Relaxed structures from a DFT study of N on Ge's site at the intrinsic stacking fault on (111) in Ge (Fd-3m)

They can include metastable forms, forms that only their symmetry keeps from distorting, and reference structures, such as a clean host or a free molecule. Many lattices were held, and may come from another functional. Learned potentials proposed many of the starting structures, and made any amorphous part.

A periodic cell with the fault and a point defect at one site (191 Ge and 1 N atoms, charge +1), relaxed in r2SCAN:
192
Lattice="12.0491 -6.9566 0 0 13.9131 0 0 0 26.2725" pbc="T T T"
Ge 10.043 -3.48 2.448
Ge 0.001 -0.001 2.441
Ge 4.016 -0.002 2.448
Ge 8.033 -0.001 2.434
Ge 2.008 3.477 2.448
Ge 10.041 3.478 2.448
Ge 4.017 6.955 2.434
Ge 8.035 6.954 2.448
Ge 2.009 10.435 2.448
Ge 6.038 -3.487 2.455
Ge 6.013 3.47 2.455
Ge 0.001 6.97 2.455
Ge 8.05 -4.648 3.289
Ge 2.006 -1.158 3.267
Ge 6.029 -1.162 3.257
Ge 10.042 -1.156 3.257
Ge 0.001 2.314 3.267
Ge 4.002 2.309 3.29
Ge 8.031 2.315 3.257
Ge 2.01 5.8 3.257
Ge 6.022 5.795 3.256
Ge 10.046 5.798 3.267
Ge 0.001 9.293 3.289
Ge 4.021 9.272 3.256
Ge 2.006 -1.159 5.734
Ge 6.03 -1.163 5.715
Ge 10.041 -1.155 5.715
Ge 0.001 2.316 5.734
Ge 8.028 2.316 5.715
Ge 2.008 5.802 5.715
Ge 6.02 5.794 5.715
Ge 10.044 5.798 5.734
Ge 4.021 9.272 5.715
Ge 8.056 -4.652 5.764
Ge 3.993 2.305 5.764
Ge 0 9.302 5.764
Ge 4.022 -2.322 6.526
Ge 8.039 -2.318 6.54
Ge 6.023 1.153 6.54
Ge 10.038 1.164 6.54
Ge 0.001 4.643 6.526
Ge 4.011 4.639 6.54
Ge 8.029 4.635 6.525
Ge 2.013 8.121 6.54
Ge 6.027 8.11 6.54
Ge 10.079 -5.819 6.602
Ge 1.971 1.137 6.603
Ge 0.001 11.637 6.602
Ge 4.02 -2.322 8.977
Ge 8.031 -2.313 8.995
Ge 6.03 1.157 8.994
Ge 10.037 1.156 8.995
Ge -0.001 4.643 8.977
Ge 4.017 4.644 8.994
Ge 8.027 4.634 8.976
Ge 2.012 8.112 8.995
Ge 6.019 8.114 8.995
Ge 10.062 -5.81 9.099
Ge 1.988 1.148 9.1
Ge -0.001 11.62 9.099
Ge 6.027 -3.479 9.806
Ge 10.046 -3.463 9.812
Ge 4.028 -0.013 9.812
Ge 8.034 0.001 9.823
Ge 2.003 3.495 9.812
Ge 6.022 3.477 9.805
Ge 10.025 3.477 9.812
Ge 8.023 6.944 9.812
Ge 0 6.96 9.806
Ge 4.017 6.957 9.823
Ge 2.024 10.432 9.812
Ge 0.001 0.002 10.148
Ge 6.047 -3.491 12.276
Ge 10.123 -3.54 12.274
N 0 0.002 12.315
Ge 3.92 -0.039 12.274
Ge 8.032 0.001 12.295
Ge 1.925 3.415 12.274
Ge 6.002 3.466 12.275
Ge 10.055 3.583 12.274
Ge 8.129 6.918 12.274
Ge 0 6.984 12.276
Ge 4.016 6.956 12.295
Ge 1.995 10.538 12.274
Ge 10.312 -5.953 13.019
Ge 1.733 1.001 13.018
Ge 0 11.909 13.019
Ge 8.076 -2.371 13.12
Ge 4.043 -2.335 13.123
Ge 5.955 1.148 13.12
Ge 10.062 1.225 13.119
Ge 3.971 4.584 13.12
Ge 8.004 4.622 13.123
Ge -0.001 4.67 13.122
Ge 6.091 8.103 13.119
Ge 1.984 8.181 13.119
Ge 10.109 -5.836 15.542
Ge 1.94 1.12 15.541
Ge 0 11.674 15.542
Ge 4.029 -2.326 15.591
Ge 8.043 -2.329 15.59
Ge 6.01 1.156 15.59
Ge 10.045 1.174 15.589
Ge 4.006 4.627 15.59
Ge 8.02 4.631 15.591
Ge 0 4.653 15.59
Ge 2.004 8.131 15.589
Ge 6.039 8.113 15.589
Ge 6.036 -3.484 16.417
Ge 10.056 -3.499 16.381
Ge 3.991 0 16.38
Ge 8.033 0.001 16.401
Ge 1.995 3.457 16.38
Ge 6.015 3.473 16.417
Ge 10.053 3.502 16.38
Ge 0.001 6.969 16.417
Ge 4.017 6.957 16.401
Ge 8.059 6.956 16.38
Ge 1.997 10.458 16.38
Ge 0.001 0.001 16.507
Ge 6.026 -3.479 18.872
Ge 10.044 -3.495 18.853
Ge 0 0 18.946
Ge 4 0.005 18.852
Ge 8.033 0 18.862
Ge 2.005 3.461 18.852
Ge 6.023 3.477 18.872
Ge 10.054 3.489 18.852
Ge 0 6.957 18.872
Ge 4.016 6.956 18.862
Ge 8.049 6.962 18.852
Ge 1.995 10.445 18.852
Ge 8.036 -4.64 19.687
Ge 2.017 -1.165 19.71
Ge 6.017 -1.155 19.675
Ge 10.041 -1.169 19.675
Ge 0.001 2.329 19.71
Ge 4.014 2.317 19.687
Ge 8.041 2.323 19.675
Ge 2.009 5.787 19.675
Ge 6.033 5.802 19.674
Ge 10.033 5.792 19.71
Ge 0 9.278 19.686
Ge 4.008 9.28 19.675
Ge 8.035 -4.64 22.149
Ge 6.021 -1.158 22.143
Ge 10.041 -1.165 22.143
Ge 4.015 2.317 22.149
Ge 8.037 2.32 22.142
Ge 2.009 5.791 22.143
Ge 6.029 5.799 22.142
Ge 0 9.276 22.149
Ge 4.013 9.277 22.143
Ge 2.015 -1.164 22.169
Ge 0.001 2.325 22.169
Ge 10.035 5.793 22.169
Ge 10.041 -5.797 22.976
Ge 4.023 -2.323 22.982
Ge 8.032 -2.319 22.964
Ge 2.011 1.159 22.977
Ge 6.027 1.16 22.964
Ge 10.042 1.157 22.964
Ge 0.001 4.644 22.981
Ge 4.019 4.637 22.964
Ge 8.028 4.633 22.981
Ge 2.009 8.113 22.964
Ge 6.024 8.117 22.964
Ge 0.001 11.592 22.976
Ge 10.041 -5.798 25.437
Ge 4.024 -2.324 25.446
Ge 8.034 -2.321 25.429
Ge 2.01 1.158 25.437
Ge 6.025 1.158 25.429
Ge 10.042 1.159 25.429
Ge 0.001 4.643 25.445
Ge 4.017 4.636 25.429
Ge 8.028 4.633 25.445
Ge 2.009 8.115 25.429
Ge 6.026 8.114 25.429
Ge 0.001 11.592 25.437
Ge 8.034 -0.001 26.246
Ge 4.018 6.955 26.246
Ge 6.035 -3.485 26.261
Ge 10.042 -3.479 26.256
Ge 0.001 -0.001 26.252
Ge 4.018 -0.001 26.256
Ge 2.01 3.478 26.256
Ge 6.017 3.472 26.262
Ge 10.042 3.476 26.256
Ge 0.001 6.966 26.261
Ge 8.034 6.956 26.256
Ge 2.01 10.433 26.256

A periodic cell with the fault and a point defect at one site (191 Ge and 1 N atoms, charge +1), relaxed in r2SCAN:
192
Lattice="12.0491 -6.9566 0 0 13.9131 0 0 0 26.2725" pbc="T T T"
Ge 10.042 -3.476 2.445
Ge 0.002 -0.001 2.433
Ge 4.022 -0.002 2.445
Ge 8.035 -0.001 2.438
Ge 2.011 3.481 2.445
Ge 10.041 3.476 2.444
Ge 4.018 6.956 2.438
Ge 8.032 6.955 2.444
Ge 2.013 10.433 2.445
Ge 6.045 -3.489 2.465
Ge 6.008 3.467 2.465
Ge 0.002 6.978 2.465
Ge 2.011 -1.16 3.247
Ge 0.002 2.32 3.247
Ge 10.042 5.796 3.247
Ge 8.061 -4.653 3.302
Ge 6.033 -1.163 3.263
Ge 10.044 -1.153 3.263
Ge 3.992 2.304 3.302
Ge 8.029 2.316 3.263
Ge 2.01 5.804 3.263
Ge 6.021 5.793 3.263
Ge 0.002 9.305 3.302
Ge 4.025 9.273 3.263
Ge 2.011 -1.159 5.705
Ge 6.029 -1.165 5.722
Ge 10.044 -1.152 5.722
Ge 0.001 2.323 5.705
Ge 8.026 2.319 5.722
Ge 2.004 5.805 5.722
Ge 6.02 5.792 5.722
Ge 10.038 5.797 5.704
Ge 4.023 9.276 5.722
Ge 8.069 -4.658 5.786
Ge 3.981 2.299 5.787
Ge 0 9.319 5.787
Ge 4.018 -2.319 6.533
Ge 8.044 -2.321 6.548
Ge 6.017 1.152 6.548
Ge 10.039 1.172 6.548
Ge 0 4.641 6.533
Ge 4.005 4.636 6.548
Ge 8.031 4.638 6.533
Ge 2.011 8.128 6.548
Ge 6.033 8.109 6.547
Ge 10.113 -5.837 6.597
Ge 1.937 1.12 6.6
Ge 0 11.679 6.597
Ge 8.072 -2.362 8.998
Ge 12.045 -2.294 8.986
Ge 5.96 1.145 8.998
Ge 10.054 1.222 8.998
Ge 3.969 4.592 8.997
Ge 8.009 4.627 8.986
Ge 6.082 8.101 8.998
Ge 1.988 8.176 8.998
Ge 4.034 11.583 8.986
Ge 10.304 -5.95 9.101
Ge 1.739 1.006 9.103
Ge 12.048 4.947 9.102
N 12.045 -6.955 9.807
Ge 6.041 -3.489 9.824
Ge 10.116 -3.538 9.836
Ge 3.921 -0.036 9.837
Ge 8.03 0.002 9.828
Ge 12.046 0.023 9.824
Ge 1.927 3.417 9.837
Ge 6.003 3.469 9.825
Ge 10.053 3.579 9.836
Ge 8.123 6.921 9.837
Ge 4.014 6.956 9.828
Ge 1.993 10.533 9.837
Ge 12.046 -6.956 11.97
Ge 6.022 -3.478 12.295
Ge 10.042 -3.46 12.297
Ge 4.025 -0.012 12.298
Ge 8.029 0.002 12.299
Ge 12.045 0.002 12.295
Ge 1.999 3.495 12.297
Ge 6.021 3.479 12.296
Ge 10.021 3.475 12.297
Ge 8.017 6.945 12.297
Ge 4.013 6.957 12.299
Ge 2.023 10.43 12.298
Ge 1.983 1.147 13.014
Ge 12.046 4.662 13.014
Ge 10.058 8.105 13.013
Ge 8.024 -2.316 13.121
Ge 12.045 -2.312 13.134
Ge 6.023 1.163 13.121
Ge 10.038 1.156 13.121
Ge 4.016 4.639 13.121
Ge 8.023 4.635 13.134
Ge 2.003 8.11 13.121
Ge 6.016 8.119 13.121
Ge 4.018 11.591 13.135
Ge 10.074 -5.817 15.532
Ge 1.972 1.14 15.532
Ge 12.048 4.677 15.532
Ge 4.022 -2.323 15.603
Ge 8.035 -2.321 15.595
Ge 12.048 -2.311 15.603
Ge 6.019 1.157 15.595
Ge 10.039 1.164 15.595
Ge 4.011 4.636 15.595
Ge 8.024 4.634 15.603
Ge 2.007 8.12 15.595
Ge 6.027 8.114 15.595
Ge 6.03 -3.481 16.421
Ge 10.045 -3.495 16.39
Ge -0.001 0 16.423
Ge 3.999 0.005 16.391
Ge 8.032 0.001 16.417
Ge 2.003 3.462 16.39
Ge 6.018 3.476 16.42
Ge 10.053 3.491 16.39
Ge -0.001 6.964 16.42
Ge 4.016 6.957 16.417
Ge 8.049 6.962 16.39
Ge 1.995 10.447 16.39
Ge 6.026 -3.48 18.876
Ge 10.041 -3.491 18.857
Ge 0.001 -0.001 18.886
Ge 4.007 0.005 18.858
Ge 8.033 -0.001 18.874
Ge 2.009 3.466 18.858
Ge 6.025 3.477 18.876
Ge 10.052 3.483 18.857
Ge 0.001 6.956 18.876
Ge 4.017 6.956 18.874
Ge 8.044 6.962 18.857
Ge 1.998 10.439 18.858
Ge 8.035 -4.639 19.691
Ge 2.012 -1.162 19.694
Ge 6.019 -1.156 19.683
Ge 10.043 -1.169 19.682
Ge 0.001 2.321 19.693
Ge 4.016 2.317 19.691
Ge 8.041 2.322 19.682
Ge 2.009 5.788 19.683
Ge 6.033 5.8 19.682
Ge 10.04 5.795 19.693
Ge 0.001 9.276 19.691
Ge 4.011 9.279 19.683
Ge 6.023 -1.159 22.148
Ge 10.044 -1.166 22.148
Ge 8.04 2.32 22.147
Ge 2.011 5.791 22.148
Ge 6.032 5.798 22.147
Ge 4.015 9.276 22.148
Ge 8.036 -4.639 22.152
Ge 2.014 -1.162 22.159
Ge 0.003 2.32 22.158
Ge 4.019 2.317 22.152
Ge 10.042 5.794 22.158
Ge 0.003 9.274 22.152
Ge 10.044 -5.798 22.973
Ge 4.023 -2.322 22.981
Ge 8.034 -2.319 22.967
Ge 2.013 1.159 22.973
Ge 6.03 1.16 22.968
Ge 10.045 1.155 22.967
Ge 0.004 4.639 22.981
Ge 4.023 4.637 22.967
Ge 8.033 4.635 22.98
Ge 2.011 8.112 22.968
Ge 6.026 8.117 22.967
Ge 0.004 11.592 22.973
Ge 10.043 -5.798 25.434
Ge 4.026 -2.324 25.448
Ge 8.036 -2.319 25.431
Ge 2.013 1.159 25.435
Ge 6.029 1.158 25.431
Ge 10.045 1.157 25.43
Ge 0.003 4.643 25.447
Ge 4.021 4.637 25.431
Ge 8.031 4.633 25.447
Ge 2.012 8.114 25.431
Ge 6.027 8.115 25.43
Ge 0.004 11.591 25.435
Ge 0.004 -0.001 26.247
Ge 6.039 -3.486 26.267
Ge 10.042 -3.478 26.255
Ge 4.023 0.001 26.255
Ge 8.037 -0.001 26.251
Ge 2.015 3.479 26.254
Ge 6.018 3.471 26.268
Ge 10.045 3.474 26.254
Ge 0.004 6.968 26.267
Ge 4.021 6.956 26.251
Ge 8.034 6.957 26.254
Ge 2.012 10.431 26.255

A periodic cell with the fault and a point defect at one site (191 Ge and 1 N atoms, charge +1), relaxed in r2SCAN:
192
Lattice="12.0491 -6.9566 0 0 13.9131 0 0 0 26.2725" pbc="T T T"
Ge 10.057 -3.487 0.011
Ge 6.009 3.47 0.013
Ge 2.009 10.453 0.011
Ge 6.027 -3.478 2.439
Ge 8.034 -0.002 2.439
Ge 10.039 3.479 2.44
Ge 0.001 6.959 2.439
Ge 4.015 6.959 2.44
Ge 8.032 6.955 2.44
Ge 10.064 -3.492 2.485
Ge 0.003 0.002 2.45
Ge 4.014 0.002 2.451
Ge 2.008 3.476 2.451
Ge 6.002 3.466 2.486
Ge 2.008 10.462 2.485
Ge 6.025 -1.159 3.257
Ge 10.045 -1.158 3.261
Ge 2.009 -1.114 3.318
Ge 0.039 2.297 3.318
Ge 3.978 2.297 3.32
Ge 8.033 2.316 3.262
Ge 12.047 2.321 3.262
Ge 2.009 5.798 3.257
Ge 6.022 5.799 3.262
Ge 10.042 5.798 3.257
Ge 4.019 9.278 3.261
Ge 8.033 9.273 3.262
Ge 8.025 -4.633 5.718
Ge 6.019 -1.157 5.714
Ge 10.034 -1.153 5.717
Ge 8.042 2.323 5.718
Ge 2.008 5.791 5.714
Ge 6.033 5.804 5.718
Ge 10.046 5.8 5.714
Ge 0 9.267 5.718
Ge 4.018 9.266 5.717
Ge 2.009 -1.126 5.815
Ge 0.029 2.303 5.815
Ge 3.991 2.304 5.816
Ge 10.034 -5.793 6.532
Ge 8.026 -2.314 6.528
Ge 12.042 -2.313 6.532
Ge 6.035 1.163 6.532
Ge 10.043 1.16 6.544
Ge 4.025 4.645 6.532
Ge 8.04 4.642 6.529
Ge 2.009 8.108 6.529
Ge 6.026 8.117 6.544
Ge 0 11.586 6.532
Ge 4.018 11.585 6.532
Ge 2.01 1.161 6.868
Ge 10.131 -5.766 8.975
Ge 3.945 -2.256 8.975
Ge 8.011 -2.308 8.979
N 2.005 1.157 9.001
Ge 5.932 1.191 8.974
Ge 10.039 1.159 8.997
Ge 0.018 4.544 8.975
Ge 3.998 4.542 8.974
Ge 8.053 4.649 8.98
Ge 2.007 8.092 8.979
Ge 6.024 8.114 8.997
Ge 0.072 11.657 8.975
Ge 0.265 0.153 9.716
Ge 3.749 0.154 9.714
Ge 2.008 3.17 9.714
Ge 10.019 -3.465 9.811
Ge 5.985 -3.431 9.82
Ge 7.969 0.01 9.82
Ge 6.047 3.491 9.812
Ge 10.082 3.527 9.821
Ge 0.022 6.899 9.82
Ge 3.993 6.896 9.82
Ge 8.095 6.967 9.821
Ge 2.009 10.41 9.811
Ge 0.067 0.039 12.238
Ge 3.948 0.039 12.237
Ge 2.008 3.4 12.237
Ge 6.017 -3.468 12.289
Ge 10.031 -3.472 12.282
Ge 8.02 0.002 12.288
Ge 6.035 3.484 12.282
Ge 10.049 3.488 12.289
Ge 0.005 6.945 12.289
Ge 4.012 6.944 12.288
Ge 8.046 6.958 12.289
Ge 2.009 10.423 12.282
Ge 10.065 -5.798 13.08
Ge 4.003 -2.298 13.079
Ge 8.026 -2.316 13.118
Ge 5.998 1.158 13.079
Ge 10.04 1.159 13.105
Ge 0.012 4.615 13.079
Ge 4.002 4.615 13.079
Ge 8.038 4.641 13.118
Ge 2.008 8.108 13.118
Ge 6.024 8.115 13.105
Ge 0.012 11.615 13.079
Ge 2.007 1.158 13.206
Ge 10.055 -5.801 15.571
Ge 4.013 -2.305 15.57
Ge 8.034 -2.319 15.592
Ge 6.011 1.155 15.57
Ge 10.041 1.16 15.585
Ge 0.01 4.627 15.57
Ge 4.006 4.628 15.57
Ge 8.032 4.637 15.592
Ge 2.009 8.117 15.592
Ge 6.025 8.116 15.585
Ge 0.004 11.608 15.571
Ge 2.009 1.159 15.663
Ge 6.02 -3.474 16.402
Ge 10.048 -3.481 16.4
Ge 4.025 -0.004 16.435
Ge 8.028 0.004 16.403
Ge 2.009 3.488 16.435
Ge 6.019 3.475 16.399
Ge 10.048 3.483 16.403
Ge 0.001 6.95 16.402
Ge 4.017 6.95 16.403
Ge 8.04 6.96 16.403
Ge 12.042 6.953 16.436
Ge 2.009 10.442 16.4
Ge 6.021 -3.477 18.866
Ge 10.043 -3.479 18.864
Ge 4.022 -0.003 18.891
Ge 8.029 0.002 18.867
Ge 2.008 3.485 18.891
Ge 6.022 3.477 18.863
Ge 10.044 3.48 18.867
Ge 0 6.952 18.866
Ge 4.016 6.952 18.867
Ge 8.036 6.959 18.867
Ge 12.043 6.953 18.892
Ge 2.008 10.437 18.864
Ge 8.033 -4.635 19.684
Ge 12.048 -4.636 19.697
Ge 6.031 -1.163 19.703
Ge 10.039 -1.16 19.685
Ge 4.019 2.32 19.696
Ge 8.033 2.321 19.685
Ge 2.008 5.805 19.703
Ge 6.027 5.796 19.685
Ge 10.035 5.794 19.704
Ge 0.002 9.274 19.684
Ge 4.015 9.274 19.685
Ge 2.009 12.751 19.697
Ge 8.034 -4.637 22.15
Ge 12.048 -4.637 22.158
Ge 2.008 -1.161 22.158
Ge 6.03 -1.163 22.168
Ge 10.041 -1.16 22.151
Ge 4.018 2.32 22.158
Ge 8.031 2.32 22.151
Ge 2.008 5.804 22.168
Ge 6.024 5.796 22.151
Ge 10.035 5.794 22.168
Ge 0.001 9.276 22.15
Ge 4.015 9.276 22.151
Ge 10.04 -5.796 22.978
Ge 4.016 -2.319 22.978
Ge 8.042 -2.323 22.985
Ge 2.009 1.16 22.973
Ge 6.026 1.16 22.978
Ge 10.041 1.16 22.968
Ge -0.001 4.638 22.978
Ge 4.017 4.639 22.978
Ge 8.024 4.633 22.985
Ge 2.009 8.126 22.985
Ge 6.025 8.116 22.968
Ge 0.001 11.594 22.978
Ge 10.042 -5.797 25.441
Ge 4.016 -2.317 25.442
Ge 2.009 1.16 25.434
Ge 6.024 1.159 25.442
Ge 10.041 1.16 25.43
Ge 0.001 4.637 25.442
Ge 4.016 4.638 25.442
Ge 6.025 8.116 25.431
Ge 0 11.595 25.441
Ge 8.045 -2.325 25.451
Ge 8.021 4.631 25.452
Ge 2.008 8.13 25.451
Ge 6.027 -3.478 26.253
Ge 0.004 0.002 26.257
Ge 4.014 0.002 26.259
Ge 8.036 0 26.253
Ge 2.009 3.475 26.259
Ge 10.039 3.478 26.254
Ge 0.001 6.959 26.253
Ge 4.017 6.96 26.253
Ge 8.031 6.956 26.254

A periodic cell with the fault and a point defect at one site (191 Ge and 1 N atoms, charge +1), relaxed in r2SCAN:
192
Lattice="12.0491 -6.9566 0 0 13.9131 0 0 0 26.2725" pbc="T T T"
Ge 0.002 0.002 0.309
Ge 10.061 -3.569 2.419
Ge 6.006 -3.467 2.431
N -0.001 0.001 2.442
Ge 3.927 0.03 2.419
Ge 8.032 0 2.435
Ge 1.989 3.388 2.419
Ge 6.043 3.49 2.43
Ge 10.109 3.541 2.42
Ge 0 6.935 2.431
Ge 4.016 6.957 2.435
Ge 8.122 6.985 2.42
Ge 1.939 10.499 2.419
Ge 1.745 -1.006 3.152
Ge 0.001 2.018 3.154
Ge 10.301 5.947 3.154
Ge 8.017 -4.627 3.258
Ge 10.058 -1.215 3.259
Ge 5.966 -1.145 3.259
Ge 4.034 2.33 3.258
Ge 8.073 2.362 3.259
Ge 1.991 5.741 3.259
Ge 6.082 5.811 3.259
Ge 0 9.257 3.258
Ge 3.977 9.319 3.259
Ge 8.031 -4.637 5.715
Ge 6.015 -1.153 5.711
Ge 10.038 -1.171 5.711
Ge 1.935 -1.118 5.658
Ge -0.001 2.236 5.659
Ge 4.017 2.32 5.715
Ge 8.043 2.321 5.711
Ge 2.01 5.786 5.711
Ge 6.032 5.805 5.711
Ge 10.11 5.838 5.658
Ge -0.001 9.274 5.715
Ge 4.005 9.279 5.711
Ge 10.036 -5.795 6.549
Ge 3.979 -2.297 6.472
Ge 8.025 -2.32 6.532
Ge 2.012 1.162 6.55
Ge 6.027 1.166 6.533
Ge 10.046 1.153 6.532
Ge 0 4.596 6.473
Ge 4.023 4.637 6.532
Ge 12.048 4.633 6.549
Ge 8.066 4.657 6.473
Ge 2.004 8.11 6.532
Ge 6.021 8.124 6.532
Ge 10.04 -5.797 9.005
Ge 3.989 -2.303 8.954
Ge 8.026 -2.318 8.989
Ge 2.008 1.16 9.005
Ge 6.028 1.163 8.99
Ge 10.041 1.153 8.99
Ge -0.001 4.607 8.954
Ge 4.021 4.639 8.989
Ge 8.059 4.653 8.954
Ge 2.006 8.111 8.989
Ge 6.019 8.12 8.99
Ge -0.001 11.594 9.004
Ge 6.005 -3.467 9.791
Ge 10.038 -3.477 9.813
Ge 0 0 9.822
Ge 4.018 0.002 9.814
Ge 8.032 0 9.814
Ge 2.011 3.479 9.814
Ge 6.042 3.489 9.791
Ge 10.041 3.475 9.813
Ge 0 6.935 9.791
Ge 4.016 6.957 9.814
Ge 8.03 6.959 9.813
Ge 2.007 10.432 9.813
Ge 6.016 -3.472 12.278
Ge 10.042 -3.476 12.292
Ge 0.001 0.001 12.299
Ge 4.018 -0.001 12.293
Ge 8.033 0.001 12.292
Ge 2.008 3.481 12.293
Ge 6.033 3.484 12.277
Ge 10.039 3.479 12.292
Ge 0.001 6.948 12.278
Ge 4.017 6.958 12.292
Ge 8.032 6.956 12.292
Ge 2.011 10.436 12.292
Ge 10.039 -5.796 13.118
Ge 4.015 -2.318 13.126
Ge 8.028 -2.32 13.113
Ge 2.009 1.161 13.118
Ge 6.025 1.164 13.113
Ge 10.044 1.157 13.111
Ge -0.001 4.638 13.126
Ge 4.02 4.637 13.113
Ge 8.032 4.638 13.125
Ge 2.004 8.114 13.113
Ge 6.024 8.121 13.112
Ge -0.001 11.593 13.117
Ge 10.041 -5.795 15.596
Ge 4.02 -2.319 15.607
Ge 8.032 -2.319 15.594
Ge 2.01 1.162 15.597
Ge 6.025 1.163 15.594
Ge 10.044 1.161 15.593
Ge 0 4.642 15.607
Ge 4.018 4.638 15.594
Ge 8.03 4.638 15.606
Ge 2.007 8.118 15.594
Ge 6.026 8.12 15.593
Ge 0 11.596 15.596
Ge 6.031 -3.479 16.43
Ge 10.041 -3.477 16.422
Ge 0.001 0.002 16.417
Ge 4.018 0.004 16.422
Ge 8.034 0.002 16.414
Ge 2.011 3.48 16.422
Ge 6.02 3.477 16.43
Ge 10.043 3.479 16.421
Ge 0.001 6.965 16.429
Ge 4.018 6.959 16.413
Ge 8.034 6.96 16.421
Ge 2.008 10.436 16.422
Ge 6.035 -3.483 18.893
Ge 10.042 -3.478 18.883
Ge 0 0.002 18.877
Ge 4.015 0.001 18.884
Ge 8.033 0.001 18.874
Ge 2.007 3.479 18.884
Ge 6.014 3.474 18.894
Ge 10.041 3.481 18.883
Ge 0 6.97 18.893
Ge 4.016 6.958 18.874
Ge 8.034 6.958 18.883
Ge 2.007 10.438 18.884
Ge 8.048 -4.645 19.724
Ge 2.005 -1.156 19.701
Ge 6.026 -1.158 19.695
Ge 10.041 -1.157 19.695
Ge 0 2.317 19.701
Ge 4.002 2.312 19.725
Ge 8.032 2.319 19.695
Ge 2.009 5.801 19.695
Ge 6.023 5.798 19.695
Ge 10.044 5.801 19.7
Ge 0 9.294 19.724
Ge 4.017 9.277 19.696
Ge 8.056 -4.65 22.199
Ge 2.006 -1.157 22.168
Ge 6.026 -1.161 22.155
Ge 10.042 -1.157 22.155
Ge 0 2.318 22.167
Ge 3.994 2.307 22.2
Ge 8.03 2.32 22.155
Ge 2.007 5.801 22.155
Ge 6.023 5.796 22.155
Ge 10.043 5.799 22.167
Ge -0.001 9.303 22.199
Ge 4.018 9.277 22.155
Ge 10.08 -5.818 23.034
Ge 4.017 -2.318 22.974
Ge 8.036 -2.317 22.976
Ge 1.97 1.138 23.035
Ge 6.024 1.158 22.976
Ge 10.039 1.162 22.976
Ge 0.001 4.64 22.974
Ge 4.014 4.64 22.976
Ge 8.032 4.639 22.973
Ge 2.01 8.12 22.976
Ge 6.025 8.115 22.976
Ge 0 11.64 23.034
Ge 4.012 -2.315 25.431
Ge 8.025 -2.313 25.432
Ge 6.034 1.165 25.431
Ge 10.042 1.152 25.431
Ge 0 4.634 25.431
Ge 4.025 4.645 25.431
Ge 8.038 4.641 25.431
Ge 2.009 8.108 25.432
Ge 6.018 8.122 25.431
Ge 10.07 -5.812 25.531
Ge 1.983 1.146 25.531
Ge 0 11.628 25.531
Ge 6.019 -3.473 26.248
Ge 10.033 -3.471 26.247
Ge 4.027 0.005 26.247
Ge 2.017 3.487 26.247
Ge 6.031 3.483 26.247
Ge 10.04 3.47 26.247
Ge 0.001 6.951 26.248
Ge 8.025 6.962 26.247
Ge 2.01 10.426 26.247
Ge 8.034 0.002 26.254
Ge 4.018 6.959 26.254
